Relaxed crystal structures

Sc2CoIn (P4/mmm), relaxed in PBEsol:
{"group": "P4/mmm", "cell": {"a": 3.14, "c": 7.385}, "sites": [["Sc", "2h", 0.5, 0.5, 0.2036], ["Co", "1a", 0, 0, 0], ["In", "1b", 0, 0, 0.5]]}
